Relaxed point defects in BaBi2O6 (P63/mcm)

Each is one defect in a periodic cell, named by the atoms that it adds and removes. Nearby atoms may have rearranged, and its site needn't be the most stable one. Unless it was free, the lattice is the bulk crystal's, which may come from another functional.

O in place of one Bi atom (Ba6Bi11O37, charge +2, atomic moments summing to 0.9 μB), loosely relaxed in r2SCAN:
54
Lattice="8.3974 4.8482 0 0 9.6964 0 0 0 11.5914" pbc="T T T"
O 0.029 0.77 0.043
Bi 5.603 3.311 0.002
Bi 5.683 6.519 0.032
Bi 2.927 8.164 0.014
Bi 2.786 1.726 0.213
O 7.754 9.587 0.899
O 7.677 6.397 0.979
O 1.837 6.55 1.012
O 5.001 4.929 1.221
O 7.386 12.716 1.197
O 4.665 7.826 1.279
O 4.624 11.666 1.29
O 2.333 9.573 1.426
Ba 2.926 4.992 3.038
Ba 5.555 9.785 2.99
Ba 0.086 9.563 3.076
O 1.717 6.812 4.542
O 1.782 3.067 4.609
O 4.998 4.884 4.619
O 7.39 6.722 4.601
O 4.55 7.861 4.562
O 7.764 9.732 4.595
O 2.214 9.77 4.601
O 7.323 12.69 4.624
O 4.554 11.592 4.665
Bi 2.814 1.675 5.845
Bi 0.035 3.275 5.811
Bi 0.031 6.488 5.809
Bi 5.647 6.523 5.793
Bi 2.836 8.132 5.782
Bi 5.627 3.274 5.851
O 1.071 1.882 7.028
O 0.751 4.888 6.997
O 6.252 4.911 7.034
O 3.903 6.747 6.97
O 1.125 7.853 6.987
O 6.677 7.937 6.992
O 3.44 9.732 7.032
O 3.905 3.025 7.072
O 6.734 11.622 7.061
Ba 5.516 9.841 8.649
Ba 8.392 14.463 8.552
Ba 2.947 4.968 8.661
O 6.205 4.968 10.323
O 4.112 6.986 10.302
O 1.239 7.839 10.287
O 6.742 11.713 10.319
O 0.361 4.673 10.412
O 3.856 3.117 10.465
O 3.463 9.888 10.535
O 0.654 1.565 10.715
O 6.744 8.395 10.717
O 8.005 8.726 11.344
Bi 0.055 6.644 11.503

O in place of one Bi atom (Ba6Bi11O37, charge -2, atomic moments summing to 0.9 μB), loosely relaxed in r2SCAN:
54
Lattice="8.3974 4.8482 0 0 9.6964 0 0 0 11.5914" pbc="T T T"
Bi 5.605 3.263 0.051
Bi 8.372 11.262 0.124
Bi 5.682 6.523 0.209
O 1.883 9.578 0.855
O 1.904 6.597 1.007
O 4.451 8.007 1.113
O 4.627 11.386 1.055
O 4.757 4.84 1.177
O 7.411 12.868 1.172
O 1.823 2.64 1.478
O 7.958 9.922 1.529
O 6.986 6.897 1.652
Ba 0.12 0.319 2.752
Ba 2.538 4.726 2.754
Ba 5.753 9.571 2.777
O 4.862 4.88 4.636
O 1.746 6.678 4.618
O 2.13 9.711 4.619
O 4.54 11.528 4.616
O 7.352 12.757 4.595
O 1.693 3.004 4.669
O 7.331 6.708 4.708
O 4.565 7.894 4.668
O 7.73 9.684 4.674
Bi 2.802 1.626 5.824
Bi 5.597 3.261 5.771
Bi 2.797 8.087 5.806
Bi 8.392 11.349 5.792
Bi 5.578 6.464 5.86
Bi 8.386 8.088 5.911
O 1.07 1.824 7.048
O 3.868 3.027 7.012
O 6.281 4.844 7.029
O 3.813 6.669 7.026
O 1.05 7.898 6.991
O 3.481 9.7 7.01
O 6.651 11.565 6.987
O 0.658 4.898 7.052
O 6.629 7.867 7.087
Ba 2.721 4.819 8.832
Ba 0.047 9.682 8.829
Ba 5.609 9.819 8.754
O 1.349 1.981 9.997
O 0.17 4.645 10.197
O 1.131 7.465 10.191
O 4.152 6.765 10.303
O 3.431 9.737 10.256
O 3.921 3.087 10.399
O 6.866 7.951 10.352
O 6.707 11.626 10.407
O 6.425 4.946 10.57
O 8.168 8.29 10.825
Bi 2.828 8.056 11.388
Bi 2.703 1.674 11.553

Ba in place of one O atom (Ba7Bi12O35, charge +2), loosely relaxed in r2SCAN:
54
Lattice="8.3974 4.8482 0 0 9.6964 0 0 0 11.5914" pbc="T T T"
Bi 0.119 3.194 0.011
Bi 0.11 6.522 0.015
Bi 5.644 6.485 0.096
Bi 5.628 12.887 0.119
O 4.526 8.027 1.076
O 4.523 11.354 1.12
O 1.769 2.55 1.199
O 1.789 7.204 1.173
O 5.032 4.852 1.368
O 7.28 6.924 1.36
O 8.363 9.711 1.366
O 7.298 12.497 1.362
Ba 2.91 9.614 2.656
Ba 6.268 9.683 2.81
Ba 2.543 4.829 2.856
Ba 7.53 4.86 3.004
O 4.96 4.852 4.39
O 7.162 6.978 4.47
O 4.361 11.42 4.549
O 7.168 12.43 4.461
O 4.364 7.987 4.551
O 7.985 9.7 4.594
O 1.695 2.965 4.672
O 1.696 6.758 4.66
O 1.768 9.698 4.865
Bi 5.502 3.194 5.676
Bi 5.496 6.505 5.683
Bi 2.722 1.613 5.927
Bi 2.723 8.09 5.94
Bi 8.358 8.073 5.867
Bi 8.358 11.333 5.856
O 6.321 4.851 6.717
O 3.838 3.073 6.948
O 3.822 6.608 6.945
O 6.592 7.768 6.98
O 3.501 9.702 7.035
O 6.602 11.639 6.977
O 1.026 1.912 7.131
O 0.436 4.857 7.134
O 1.02 7.797 7.126
Ba 2.694 4.821 8.643
Ba 8.215 4.864 8.651
Ba 5.928 9.711 8.653
O 3.591 9.668 9.898
O 1.061 1.956 10.175
O 1.062 7.756 10.174
O 3.949 3.133 10.399
O 0.702 4.863 10.426
O 3.97 6.503 10.363
O 6.721 7.853 10.481
O 6.712 11.529 10.498
O 6.455 4.831 10.65
Bi 2.922 8.092 11.132
Bi 2.888 11.248 11.196

Ba in place of one O atom (Ba7Bi12O35, charge +1, atomic moments summing to 0.9 μB), loosely relaxed in r2SCAN:
54
Lattice="8.3974 4.8482 0 0 9.6964 0 0 0 11.5914" pbc="T T T"
Bi 5.625 3.255 0.101
Bi 2.832 11.19 0.114
O 1.84 6.627 0.901
O 4.486 8.007 0.988
O 7.809 9.759 1.12
O 7.549 12.799 1.105
O 1.656 2.981 1.248
O 7.256 6.895 1.229
O 5.09 4.976 1.329
O 4.67 11.737 1.474
Ba 2.518 8.321 2.674
Ba 2.845 4.528 2.829
Ba 7.419 4.977 2.928
Ba 5.949 9.827 2.873
O 5.062 4.894 4.515
O 7.31 12.596 4.545
O 7.247 6.902 4.602
O 4.433 7.927 4.632
O 7.844 9.733 4.629
O 4.489 11.587 4.571
O 1.73 3.021 4.657
O 1.805 6.747 4.676
O 1.99 9.704 4.772
Bi 2.796 1.65 5.836
Bi 5.609 3.238 5.788
Bi 0.028 6.497 5.842
Bi 5.568 6.525 5.828
Bi 0.019 3.273 5.871
Bi 2.79 8.127 6.033
O 6.291 4.88 6.931
O 3.899 3.04 6.984
O 6.67 7.849 7.046
O 3.566 9.772 7.031
O 6.682 11.593 6.999
O 1.109 1.93 7.083
O 0.656 4.897 7.061
O 3.86 6.652 7.059
O 1.013 7.905 7.077
Ba 8.308 5.006 8.741
Ba 5.769 9.755 8.712
Ba 2.782 4.638 8.763
O 3.455 9.789 9.937
O 0.93 7.707 10.01
O 4.023 6.567 10.138
O 0.59 4.828 10.25
O 6.73 7.801 10.312
O 1.093 1.849 10.409
O 6.271 4.837 10.465
O 6.569 11.529 10.46
O 3.827 3.008 10.623
Bi 2.833 8.051 10.93
Bi 0.017 6.469 11.443
Bi 0.057 3.246 11.542
Bi 5.619 6.532 11.551

Ba in place of one Bi atom (Ba7Bi11O36, charge -3), loosely relaxed in r2SCAN:
54
Lattice="8.3974 4.8482 0 0 9.6964 0 0 0 11.5914" pbc="T T T"
Bi 0.009 6.571 0.021
Ba 8.377 8.085 0.009
Bi 2.808 8.092 0.081
O 4.678 4.733 1.04
O 4.738 11.39 1.061
O 7.34 12.947 1.084
O 1.7 6.812 1.318
O 4.496 7.78 1.286
O 2.236 9.705 1.296
O 2.11 2.855 1.388
O 6.991 6.423 1.391
O 7.716 10.113 1.443
Ba 0.03 0.02 2.79
Ba 2.752 4.857 2.785
Ba 5.614 9.66 2.791
O 1.741 3.014 4.603
O 4.91 4.854 4.573
O 1.75 6.684 4.642
O 7.339 6.686 4.602
O 4.53 7.871 4.633
O 2.117 9.683 4.637
O 7.722 9.698 4.613
O 4.539 11.516 4.58
O 7.356 12.715 4.582
Bi 0.004 3.23 5.794
Bi 0 6.47 5.803
Bi 5.595 6.461 5.788
Bi 2.8 8.078 5.841
Bi 2.801 11.311 5.792
Bi 5.602 12.93 5.751
O 3.867 3.024 6.948
O 1.061 1.834 6.982
O 0.678 4.847 6.988
O 6.284 4.84 6.951
O 3.863 6.665 7.009
O 1.049 7.87 7.017
O 6.659 7.86 6.977
O 3.492 9.707 7.009
O 6.645 11.534 6.958
Ba 2.789 4.806 8.803
Ba 8.372 4.894 8.805
Ba 5.636 9.705 8.801
O 1.391 1.63 10.177
O 0.745 5.264 10.222
O 6.291 7.656 10.156
O 3.936 2.902 10.273
O 6.165 4.824 10.282
O 6.719 11.606 10.306
O 3.648 6.561 10.513
O 1.035 8.123 10.547
O 3.69 9.595 10.512
Bi 5.602 12.915 11.506
Bi 5.503 6.403 11.575
Bi 2.88 11.273 11.58

Ba in place of one Bi atom (Ba7Bi11O36, charge -2, atomic moments summing to 0.8 μB), loosely relaxed in r2SCAN:
54
Lattice="8.3974 4.8482 0 0 9.6964 0 0 0 11.5914" pbc="T T T"
Bi 0.031 6.593 0.035
Ba 8.31 8.118 0.007
Bi 2.82 8.103 0.072
O 4.689 4.725 1.056
O 4.694 11.407 1.088
O 7.33 12.916 1.113
O 2.05 2.904 1.331
O 7.033 6.394 1.339
O 1.722 6.82 1.315
O 4.53 7.79 1.255
O 2.237 9.716 1.287
O 7.743 10.101 1.45
Ba 2.759 4.872 2.831
Ba 0.047 9.687 2.836
Ba 5.591 9.672 2.839
O 1.737 3.01 4.598
O 4.918 4.855 4.573
O 1.744 6.691 4.639
O 7.34 6.689 4.595
O 4.527 7.865 4.622
O 2.129 9.684 4.629
O 7.719 9.697 4.612
O 4.535 11.524 4.578
O 7.352 12.705 4.583
Bi 0.002 3.231 5.794
Bi 5.598 6.466 5.786
Bi 2.804 8.079 5.838
Bi 2.801 11.312 5.792
Bi 8.396 11.313 5.806
Bi 5.603 12.928 5.754
O 1.063 1.838 6.985
O 3.872 3.014 6.955
O 0.675 4.844 6.997
O 6.275 4.842 6.955
O 3.87 6.674 7.01
O 1.054 7.861 7.017
O 6.659 7.861 6.98
O 3.484 9.708 7.011
O 6.65 11.543 6.969
Ba 5.617 9.726 8.747
Ba 2.82 4.805 8.756
Ba 8.369 4.876 8.762
O 1.324 1.655 10.22
O 6.311 7.644 10.154
O 3.931 2.897 10.278
O 6.172 4.806 10.289
O 0.796 5.237 10.282
O 6.729 11.572 10.337
O 3.671 6.585 10.484
O 1.047 8.11 10.533
O 3.661 9.616 10.482
Bi 5.601 12.899 11.515
Bi 5.491 6.371 11.569
Bi 2.867 11.277 11.572

Bi in place of one O atom (Ba6Bi13O35, charge +1), loosely relaxed in r2SCAN:
54
Lattice="8.3974 4.8482 0 0 9.6964 0 0 0 11.5914" pbc="T T T"
Bi 2.74 1.626 0.039
Bi 5.595 3.279 0.02
Bi 2.923 8.213 0.024
O 7.519 6.598 0.781
O 7.488 9.684 0.873
O 1.627 3.31 0.99
O 4.883 7.886 1.145
O 5.017 4.981 1.154
O 7.511 12.772 1.281
O 4.622 11.792 1.399
O 1.432 6.388 1.581
Ba 2.905 4.517 2.787
Ba 6.97 5.309 2.813
Ba 5.725 9.764 2.831
Bi 0.934 7.976 2.851
O 7.536 12.661 4.438
O 1.792 6.729 4.465
O 2.26 9.61 4.474
O 4.579 11.635 4.515
O 1.746 3.007 4.603
O 5.033 4.936 4.639
O 7.343 6.81 4.742
O 4.653 7.852 4.674
O 7.808 9.708 4.653
Bi 2.839 11.311 5.72
Bi 5.629 3.265 5.785
Bi 0.065 6.45 5.835
Bi 2.918 8.099 5.82
Bi 0.086 3.257 5.903
Bi 5.667 6.531 6
O 3.916 2.984 6.946
O 1.132 7.889 6.905
O 3.531 9.739 6.942
O 6.723 11.597 6.936
O 1.142 1.791 6.968
O 6.364 4.829 7.017
O 0.832 4.896 7.004
O 3.853 6.666 7.051
O 6.748 7.934 7.127
Ba 2.889 4.739 8.807
Ba 0.126 9.708 8.798
Ba 5.56 9.892 8.765
O 1.178 2.05 10.109
O 6.675 7.857 10.086
O 0.629 4.991 10.168
O 3.476 9.65 10.216
O 6.2 4.824 10.28
O 6.67 11.679 10.387
O 3.903 2.945 10.45
O 3.763 6.655 10.465
O 1.053 7.85 10.459
Bi 0.023 3.303 11.281
Bi 5.649 6.542 11.36
Bi 8.391 11.306 11.512

Bi in place of one O atom (Ba6Bi13O35, charge +3), loosely relaxed in r2SCAN:
54
Lattice="8.3974 4.8482 0 0 9.6964 0 0 0 11.5914" pbc="T T T"
Bi 0.098 6.423 0.06
Bi 5.547 6.499 0.148
O 4.469 11.484 0.889
O 1.753 2.642 1.054
O 7.368 6.668 1.19
O 5.031 4.78 1.297
O 1.828 6.71 1.337
O 8.008 9.631 1.304
O 7.336 12.56 1.301
O 4.555 7.783 1.569
Ba 2.769 4.384 2.766
Ba 5.892 10.021 2.81
Bi 2.781 8.036 2.903
Ba 7.9 4.933 2.989
O 1.613 2.93 4.538
O 4.975 4.882 4.459
O 7.186 6.896 4.479
O 4.343 7.95 4.536
O 7.838 9.729 4.518
O 4.412 11.614 4.527
O 7.228 12.592 4.501
O 1.849 6.796 4.558
O 2.022 9.639 4.671
Bi 5.549 6.493 5.705
Bi 8.35 11.325 5.747
Bi 2.722 1.675 5.791
Bi 5.524 3.256 5.766
Bi 8.342 8.106 5.784
Bi 2.769 8.162 6.043
O 0.964 1.819 6.948
O 3.762 3.123 6.92
O 6.261 4.892 6.871
O 6.568 7.897 6.908
O 6.636 11.61 6.95
O 0.591 4.884 6.976
O 3.901 6.733 7.005
O 1.009 7.775 7.049
O 3.488 9.819 7.032
Ba 8.273 4.819 8.668
Ba 2.712 5.04 8.658
Ba 5.775 9.753 8.668
O 3.38 9.939 9.935
O 0.998 1.96 10.137
O 4.014 3.347 10.233
O 1.043 7.738 10.323
O 0.716 4.817 10.43
O 6.767 11.557 10.417
O 6.36 4.967 10.506
O 3.892 6.809 10.471
O 6.517 8.006 10.59
Bi 2.884 1.878 11.062
Bi 2.791 8.334 11.355
Bi 8.378 8.035 11.556
Bi 5.724 12.967 11.555

Bi in place of one O atom (Ba6Bi13O35, charge +5), loosely relaxed in r2SCAN:
54
Lattice="8.3974 4.8482 0 0 9.6964 0 0 0 11.5914" pbc="T T T"
Bi 0.008 3.247 0.012
Bi 8.387 11.311 0.041
O 4.372 7.91 1.133
O 4.441 11.584 1.072
O 1.669 2.641 1.224
O 4.961 4.876 1.192
O 7.271 6.821 1.247
O 1.754 7.009 1.254
O 8.017 9.698 1.326
O 7.252 12.566 1.303
Ba 2.766 4.453 2.868
Ba 5.951 10.113 2.875
Ba 7.835 4.957 2.968
Bi 2.787 8.217 3.066
O 5.003 4.899 4.442
O 7.979 9.743 4.44
O 7.222 12.556 4.447
O 1.623 2.881 4.518
O 1.892 6.855 4.518
O 7.182 6.92 4.462
O 4.4 11.617 4.514
O 4.369 8.015 4.563
O 2.031 9.603 4.689
Bi 5.545 3.253 5.739
Bi 5.576 6.494 5.715
Bi 8.346 11.327 5.731
Bi 2.737 1.673 5.794
Bi 8.355 8.117 5.75
Bi 2.772 8.132 6.12
O 6.293 4.879 6.848
O 3.822 3.069 6.923
O 6.575 7.925 6.889
O 6.62 11.565 6.9
O 1.006 1.893 6.969
O 0.584 4.892 6.951
O 3.901 6.666 7.001
O 0.972 7.782 7.04
O 3.399 9.816 7.116
Ba 2.695 4.797 8.566
Ba 8.305 4.922 8.608
Ba 5.711 9.776 8.643
O 1.07 1.96 10.249
O 3.996 3.12 10.226
O 3.994 6.582 10.23
O 1.01 7.844 10.338
O 6.66 7.94 10.434
O 3.368 9.716 10.432
O 6.706 11.542 10.409
O 0.818 4.881 10.515
O 6.441 4.886 10.473
Bi 2.847 7.898 11.238
Bi 2.848 1.832 11.31
Bi 5.663 3.275 11.55
Bi 5.656 6.478 11.581

Bi in place of one O atom (Ba6Bi13O35, charge +7), loosely relaxed in r2SCAN:
54
Lattice="8.3974 4.8482 0 0 9.6964 0 0 0 11.5914" pbc="T T T"
Bi 8.387 8.176 0.091
Bi 8.312 11.356 0.06
O 4.874 4.957 1.054
O 4.354 11.76 1.061
O 1.582 2.539 1.255
O 7.2 6.878 1.278
O 7.197 12.667 1.255
O 4.188 8.214 1.442
O 7.976 9.784 1.385
O 1.604 7.478 1.47
Ba 3.031 4.094 2.889
Ba 8.076 4.994 2.922
Ba 5.853 10.165 2.852
Bi 2.917 7.818 3.103
O 2.186 9.359 4.328
O 1.535 2.637 4.384
O 7.865 9.66 4.401
O 2.004 6.565 4.519
O 7.18 6.777 4.505
O 4.381 11.692 4.48
O 7.254 12.59 4.454
O 4.964 4.869 4.58
O 4.454 7.903 4.559
Bi 8.349 8.057 5.683
Bi 8.318 11.244 5.657
Bi 2.755 1.693 5.772
Bi 5.587 3.227 5.802
Bi 5.645 6.406 5.833
Bi 2.795 8.045 6.071
O 0.726 4.84 6.799
O 1.02 1.844 6.914
O 3.829 3.022 6.947
O 0.958 7.771 6.904
O 6.633 7.9 6.922
O 6.63 11.457 6.868
O 6.302 4.804 6.988
O 3.361 9.781 6.982
O 3.968 6.736 7.099
Ba 0.012 0.06 8.594
Ba 2.682 4.849 8.573
Ba 5.629 9.768 8.615
O 4.008 3.112 10.113
O 1.011 2.13 10.205
O 6.443 4.908 10.371
O 3.946 6.751 10.385
O 1 7.884 10.442
O 3.32 9.815 10.432
O 6.678 11.529 10.39
O 6.608 8.086 10.518
O 0.934 4.962 10.677
Bi 2.784 1.947 11.26
Bi 2.801 8.089 11.362
Bi 5.632 3.308 11.462
Bi 5.723 6.467 11.494

Bi in place of one O atom (Ba6Bi13O35, charge +2, atomic moments summing to 0.8 μB), loosely relaxed in r2SCAN:
54
Lattice="8.3974 4.8482 0 0 9.6964 0 0 0 11.5914" pbc="T T T"
Bi 2.929 8.238 0.163
O 7.512 6.56 0.753
O 1.665 3.124 1.007
O 7.608 9.655 0.968
O 4.989 4.916 1.11
O 4.874 7.797 1.233
O 4.561 11.678 1.226
O 7.443 12.712 1.309
O 1.52 6.502 1.566
Ba 2.879 4.534 2.796
Ba 6.913 5.322 2.809
Ba 5.724 9.76 2.847
Bi 0.9 8.014 2.94
O 1.767 6.73 4.472
O 2.241 9.596 4.46
O 4.571 11.637 4.508
O 7.511 12.664 4.464
O 1.738 3.018 4.6
O 5.002 4.935 4.636
O 7.333 6.822 4.723
O 4.639 7.849 4.661
O 7.798 9.712 4.665
Bi 2.823 11.317 5.711
Bi 5.61 3.272 5.788
Bi 2.917 8.105 5.819
Bi 0.079 3.252 5.905
Bi 0.045 6.445 5.858
Bi 5.664 6.533 5.983
O 1.121 1.763 6.949
O 3.891 2.994 6.936
O 1.143 7.868 6.919
O 3.526 9.75 6.93
O 6.351 4.835 7.007
O 0.801 4.89 7.028
O 6.714 11.629 6.959
O 3.871 6.702 7.057
O 6.744 7.922 7.125
Ba 5.586 9.881 8.711
Ba 2.898 4.839 8.756
Ba 0.107 9.659 8.77
O 1.16 2.056 10.056
O 6.651 7.907 10.132
O 3.976 3.008 10.31
O 6.204 4.846 10.254
O 0.709 4.97 10.251
O 3.503 9.687 10.279
O 6.727 11.646 10.377
O 3.731 6.742 10.504
O 1.084 7.893 10.567
Bi 0.015 3.279 11.298
Bi 2.813 1.701 11.425
Bi 5.625 6.538 11.357
Bi 5.638 3.268 11.56
Bi 0.028 6.451 11.555

Bi in place of one O atom (Ba6Bi13O35, charge +4, atomic moments summing to 0.8 μB), loosely relaxed in r2SCAN:
54
Lattice="8.3974 4.8482 0 0 9.6964 0 0 0 11.5914" pbc="T T T"
Bi 0.045 6.437 0.053
Bi 5.608 6.49 0.065
O 4.452 11.555 1.02
O 1.709 2.625 1.144
O 7.318 6.763 1.229
O 5.024 4.84 1.269
O 1.802 6.851 1.289
O 4.449 7.894 1.328
O 8.031 9.656 1.318
O 7.298 12.551 1.316
Ba 2.775 4.42 2.8
Ba 5.919 10.05 2.826
Ba 7.847 4.946 2.973
Bi 2.76 8.139 2.988
O 1.614 2.909 4.518
O 4.98 4.889 4.453
O 1.857 6.831 4.539
O 7.167 6.918 4.456
O 4.338 7.97 4.533
O 7.889 9.741 4.483
O 4.407 11.612 4.518
O 7.225 12.585 4.482
O 2.023 9.618 4.674
Bi 5.559 6.492 5.708
Bi 8.344 11.331 5.74
Bi 2.725 1.673 5.783
Bi 5.531 3.252 5.753
Bi 8.342 8.11 5.756
Bi 2.764 8.151 6.084
O 0.976 1.848 6.941
O 3.782 3.098 6.915
O 6.269 4.885 6.86
O 6.572 7.904 6.895
O 6.626 11.592 6.928
O 0.586 4.885 6.954
O 3.9 6.706 7.003
O 0.988 7.779 7.049
O 3.446 9.822 7.069
Ba 2.708 4.906 8.611
Ba 8.285 4.878 8.639
Ba 5.774 9.761 8.646
O 1.057 1.962 10.186
O 3.444 9.842 10.156
O 4.006 3.247 10.255
O 0.997 7.796 10.339
O 3.937 6.667 10.366
O 6.72 11.529 10.438
O 0.754 4.845 10.459
O 6.415 4.92 10.507
O 6.598 7.958 10.497
Bi 2.88 1.84 11.2
Bi 2.84 8.118 11.31
Bi 0.006 3.213 11.571
Bi 5.698 12.967 11.572

Bi in place of one O atom (Ba6Bi13O35, charge +6, atomic moments summing to 0.9 μB), loosely relaxed in r2SCAN:
54
Lattice="8.3974 4.8482 0 0 9.6964 0 0 0 11.5914" pbc="T T T"
Bi 8.391 8.183 0.078
Bi 8.337 11.39 0.059
O 4.845 4.977 1.103
O 4.364 11.763 1.082
O 4.307 8.068 1.19
O 1.584 2.527 1.253
O 7.205 6.925 1.313
O 1.627 7.421 1.321
O 7.2 12.672 1.289
O 8.013 9.802 1.38
Ba 5.876 10.138 2.829
Ba 2.993 4.121 2.898
Ba 8.111 5.019 2.929
Bi 2.955 7.827 3.088
O 1.522 2.651 4.395
O 2.207 9.408 4.421
O 7.852 9.652 4.43
O 4.375 11.685 4.431
O 7.263 12.6 4.45
O 4.951 4.88 4.573
O 1.955 6.616 4.579
O 7.187 6.747 4.556
O 4.472 7.911 4.661
Bi 2.749 1.622 5.725
Bi 8.348 8.051 5.718
Bi 8.333 11.255 5.663
Bi 5.568 3.217 5.762
Bi 5.615 6.411 5.859
Bi 2.776 8.037 6.107
O 0.678 4.841 6.845
O 6.605 11.444 6.832
O 1.041 1.833 6.914
O 3.81 2.986 6.895
O 0.926 7.793 6.941
O 6.25 4.779 6.996
O 6.651 7.853 6.982
O 3.375 9.77 7.017
O 3.934 6.702 7.129
Ba 2.68 4.789 8.56
Ba 8.348 4.957 8.608
Ba 5.659 9.782 8.627
O 1.043 2.144 10.201
O 4.017 3.144 10.156
O 3.983 6.707 10.269
O 0.987 7.866 10.319
O 3.321 9.821 10.393
O 6.669 11.572 10.419
O 6.464 4.979 10.475
O 6.625 8.081 10.515
O 0.903 4.97 10.641
Bi 2.804 8.033 11.228
Bi 2.807 1.935 11.269
Bi 5.641 3.362 11.509
Bi 5.66 6.55 11.582

One interstitial O atom (Ba14Bi28O85, charge -2), relaxed in r2SCAN:
127
Lattice="5.5982 0 -11.5914 2.7991 14.5446 0 13.9956 4.8482 0" pbc="T T T"
Bi 11.18 6.466 -11.578
Bi 16.789 6.46 -11.582
Bi 8.385 8.09 -11.558
Bi 8.401 11.333 -11.567
Bi 19.584 11.309 -11.562
Bi 16.781 12.936 -11.568
Bi 16.785 16.159 -11.573
Bi 19.596 17.781 -11.547
O 10.493 14.546 -10.506
O 10.108 1.838 -10.447
O 7.342 2.989 -10.443
O 12.923 3.031 -10.406
O 10.502 4.84 -10.401
O 16.081 4.853 -10.388
O 7.335 6.681 -10.367
O 12.92 6.689 -10.39
O 18.539 6.663 -10.389
O 15.716 7.849 -10.389
O 10.136 7.875 -10.379
O 7.728 9.712 -10.362
O 13.317 9.691 -10.408
O 18.918 9.684 -10.372
O 15.729 11.511 -10.403
O 10.162 11.559 -10.428
O 12.921 12.705 -10.443
O 18.525 12.71 -10.37
O 16.1 14.549 -10.372
O 18.521 16.385 -10.362
O 21.349 17.576 -10.358
Ba 8.381 4.764 -8.668
Ba 13.974 4.856 -8.671
Ba 16.763 9.676 -8.67
Ba 11.195 9.772 -8.662
Ba 19.587 14.567 -8.664
Ba 13.793 14.548 -8.613
Ba 8.654 14.544 -8.458
O 11.295 14.553 -7.476
O 7.2 2.903 -7.066
O 10.002 11.645 -7.068
O 12.865 12.511 -7.098
O 12.879 16.578 -7.091
O 4.503 1.868 -6.951
O 4.873 4.835 -6.975
O 16.075 4.841 -6.952
O 10.505 4.91 -7.01
O 7.263 6.681 -7.036
O 12.912 6.667 -6.963
O 15.707 7.833 -6.973
O 10.109 7.897 -6.984
O 13.314 9.632 -7.001
O 7.694 9.706 -6.977
O 15.703 11.506 -6.976
O 7.295 12.664 -6.953
O 18.447 12.726 -7.025
O 16.031 14.573 -6.986
O 18.492 16.383 -6.976
O 15.721 17.611 -6.963
Bi 11.108 13.033 -5.882
Bi 11.111 16.059 -5.882
Bi 11.13 3.256 -5.803
Bi 5.512 6.496 -5.827
Bi 11.153 6.484 -5.788
Bi 16.778 6.457 -5.769
Bi 8.337 8.046 -5.822
Bi 13.969 8.063 -5.776
Bi 13.923 11.299 -5.805
Bi 5.577 12.918 -5.77
Bi 16.71 12.948 -5.809
Bi 16.744 16.186 -5.793
Bi 5.585 3.254 -5.727
Bi 8.389 11.284 -5.728
O 9.511 14.539 -5.724
O 9.409 2.962 -4.654
O 6.572 7.894 -4.655
O 12.206 11.58 -4.656
O 12.049 14.546 -4.701
O 3.818 3.013 -4.561
O 11.814 4.864 -4.586
O 6.179 4.954 -4.586
O 9.375 6.622 -4.64
O 3.791 6.732 -4.608
O 15.029 6.68 -4.575
O 12.212 7.871 -4.586
O 8.992 9.589 -4.581
O 14.622 9.693 -4.586
O 6.624 11.527 -4.56
O 15 12.705 -4.603
O 6.238 14.538 -4.562
O 17.411 14.555 -4.607
O 15.03 16.421 -4.587
O 17.837 17.542 -4.576
O 6.823 2.264 -4.378
O 9.625 12.272 -4.375
Ba 8.581 14.54 -3.121
Ba 8.334 4.718 -2.963
Ba 11.136 9.823 -2.967
Ba 13.952 4.832 -2.913
Ba 2.762 4.887 -2.911
Ba 5.548 9.677 -2.913
Ba 13.989 14.56 -2.909
O 1.042 1.861 -1.255
O 6.306 14.547 -1.282
O 3.852 3.046 -1.235
O 11.872 4.839 -1.172
O 6.256 4.859 -1.199
O 9.438 6.648 -1.184
O 3.846 6.705 -1.18
O 6.638 7.859 -1.19
O 12.227 7.879 -1.186
O 3.451 9.701 -1.174
O 9.068 9.684 -1.207
O 14.661 9.702 -1.176
O 6.659 11.499 -1.23
O 12.257 11.547 -1.172
O 3.856 12.68 -1.24
O 9.466 12.704 -1.2
O 15.048 12.707 -1.166
O 11.862 14.544 -1.186
O 9.467 16.385 -1.205
O 15.055 16.391 -1.161
O 12.275 17.533 -1.175
Bi 2.796 1.612 -0.089
Bi 5.612 12.938 -0.082
Bi 5.587 3.228 -0.022
Bi 8.39 8.068 -0.012
Bi 13.978 8.067 -0.002
Bi 8.395 11.307 -0.02
